Relaxed surfaces of YCu (Pm-3m)

Miller indices refer to the conventional cell with roughly a = 3.5 Å. A slab's termination, or an adsorbate's site, needn't be the most stable one. Unless it was free, the lattice is the bulk crystal's, which may come from another functional.

A (110) slab (4 Cu and 4 Y atoms), relaxed in RPBE with the first 4 atoms held:
8
Lattice="3.5223 0 0 0 4.9812 0 0 0 22.7718" pbc="T T F"
Cu 1.761 0 10.141
Y 0 2.491 10.141
Y 0 0 12.631
Cu 1.761 2.491 12.631
Y 0 0 7.686
Cu 1.761 2.491 7.86
Cu 1.761 0 14.912
Y 0 2.491 15.086

A (110) slab (4 Cu and 4 Y atoms), relaxed in RPBE with the first 4 atoms held:
8
Lattice="3.5223 0 0 0 4.9812 0 0 0 22.7718" pbc="T T F"
Y 0 0 6.436
Cu 1.761 2.491 6.61
Cu 1.761 0 8.891
Y 0 2.491 8.891
Y 0 0 11.371
Cu 1.761 2.491 11.549
Cu 1.761 0 13.651
Y 0 2.491 13.9

A (110) slab with H2O added as an adsorbate (8 Cu, 2 H, 1 O and 8 Y atoms), relaxed in RPBE with the first 8 atoms held:
19
Lattice="3.5223 4.9812 0 -3.5223 4.9812 0 0 0 22.7718" pbc="T T F"
Y 0 0 6.436
Y 0 4.981 6.436
Cu -1.761 2.491 6.61
Cu 1.761 2.491 6.61
Y 0 2.491 8.891
Cu -1.761 4.981 8.891
Cu 1.761 4.981 8.891
Y 0 7.472 8.891
Y 0 4.991 11.381
Y 0 9.955 11.356
Cu -1.768 2.5 11.558
Cu 1.768 2.5 11.558
Cu -1.793 4.945 13.639
Cu 1.793 4.945 13.639
Y 0 2.473 13.857
Y 0 7.47 14.034
H -0.768 5.884 16.226
H 0.768 5.884 16.226
O 0 6.494 16.324

A (110) slab with H2O added as an adsorbate (8 Cu, 2 H, 1 O and 8 Y atoms), relaxed in RPBE with the first 8 atoms held:
19
Lattice="3.5223 4.9812 0 -3.5223 4.9812 0 0 0 22.7718" pbc="T T F"
Y 0 0 6.436
Y 0 4.981 6.436
Cu -1.761 2.491 6.61
Cu 1.761 2.491 6.61
Y 0 2.491 8.891
Cu -1.761 4.981 8.891
Cu 1.761 4.981 8.891
Y 0 7.472 8.891
Y 0.002 4.978 11.371
Y 3.52 4.978 11.371
Cu -1.761 7.436 11.628
Cu 1.761 7.466 11.604
Cu 1.761 4.944 13.619
Cu -1.761 5.215 13.596
Y -0.005 2.518 13.967
Y 0.005 7.499 13.967
H -1.761 4.051 15.798
O -1.761 3.047 15.869
H -1.761 2.797 16.816

A (110) slab with NH3 added as an adsorbate (8 Cu, 3 H, 1 N and 8 Y atoms), relaxed in RPBE with the first 8 atoms held:
20
Lattice="3.5223 4.9812 0 -3.5223 4.9812 0 0 0 22.7718" pbc="T T F"
Y 0 0 6.436
Y 0 4.981 6.436
Cu -1.761 2.491 6.61
Cu 1.761 2.491 6.61
Y 0 2.491 8.891
Cu -1.761 4.981 8.891
Cu 1.761 4.981 8.891
Y 0 7.472 8.891
Y 0 4.99 11.376
Y 0 9.95 11.373
Cu -1.745 2.489 11.544
Cu 1.745 2.489 11.543
Cu -1.772 4.974 13.652
Cu 1.772 4.976 13.652
Y 0 2.493 13.849
Y 0.002 7.462 14.027
N -0.033 7.379 16.576
H -0.778 6.752 16.897
H 0.848 7.022 16.958
H -0.201 8.304 16.986

A (110) slab with NH3 added as an adsorbate (8 Cu, 3 H, 1 N and 8 Y atoms), relaxed in RPBE with the first 8 atoms held:
20
Lattice="3.5223 4.9812 0 -3.5223 4.9812 0 0 0 22.7718" pbc="T T F"
Y 0 0 6.436
Y 0 4.981 6.436
Cu -1.761 2.491 6.61
Cu 1.761 2.491 6.61
Y 0 2.491 8.891
Cu -1.761 4.981 8.891
Cu 1.761 4.981 8.891
Y 0 7.472 8.891
Y 0.003 4.983 11.378
Y 3.519 4.983 11.378
Cu -1.761 2.499 11.556
Cu 1.761 2.494 11.624
Cu 1.761 4.857 13.635
Cu -1.761 5.11 13.609
Y -0.028 2.493 13.937
Y 0.028 7.474 13.937
N -1.761 2.603 16.285
H -0.952 3.112 16.669
H 1.761 6.648 16.71
H 0.952 8.094 16.669
